Relaxed crystal structures

Ba2PbO4 (P42/ncm), relaxed in r2SCAN:
{"group": "P4_2/ncm", "origin": 2, "cell": {"a": 6.148, "c": 13.216}, "sites": [["Pb", "4d", 0, 0, 0], ["Ba", "8i", 0.9917, 0.9917, 0.3553], ["O", "4e", 0.25, 0.25, 0.9812], ["O", "4a", 0.75, 0.25, 0], ["O", "8i", 0.028, 0.028, 0.1621]]}

Ag2CrO4 (Fd-3m), relaxed in r2SCAN:
{"group": "Fd-3m", "origin": 2, "cell": {"a": 8.99}, "sites": [["Ag", "16c", 0, 0, 0], ["Cr", "8b", 0.375, 0.375, 0.375], ["O", "32e", 0.2686, 0.2686, 0.2686]]}

SrAg2O4 (I41/a), relaxed in r2SCAN:
{"group": "I4_1/a", "origin": 2, "cell": {"a": 6.144, "c": 10.199}, "sites": [["Ag", "8c", 0, 0, 0], ["Sr", "4b", 0, 0.25, 0.625], ["O", "16f", 0.2816, 0.1064, 0.0748]]}

Ag2CdO4 (I41/a), relaxed in r2SCAN:
{"group": "I4_1/a", "origin": 2, "cell": {"a": 5.874, "c": 10.039}, "sites": [["Ag", "8c", 0, 0, 0], ["Cd", "4b", 0, 0.25, 0.625], ["O", "16f", 0.3005, 0.0956, 0.0746]]}

Ag2CdO4 (P2/c), relaxed in r2SCAN:
{"group": "P2/c", "cell": {"a": 6.231, "b": 5.899, "c": 6.146, "beta": 118.63}, "sites": [["Cd", "2f", 0.5, 0.8304, 0.25], ["Ag", "2e", 0, 0.1272, 0.25], ["Ag", "2e", 0, 0.6253, 0.25], ["O", "4g", 0.7505, 0.8803, 0.0894], ["O", "4g", 0.7597, 0.373, 0.0894]]}

Ag2CdO4 (Pbcm), relaxed in r2SCAN:
{"group": "Pbcm", "cell": {"a": 3.323, "b": 10.824, "c": 9.849}, "sites": [["Cd", "4d", 0.6355, 0.3513, 0.25], ["Ag", "8e", 0.1558, 0.1148, 0.0695], ["O", "4c", 0.5011, 0.25, 0], ["O", "4d", 0.1396, 0.2022, 0.25], ["O", "8e", 0.1394, 0.4561, 0.1183]]}
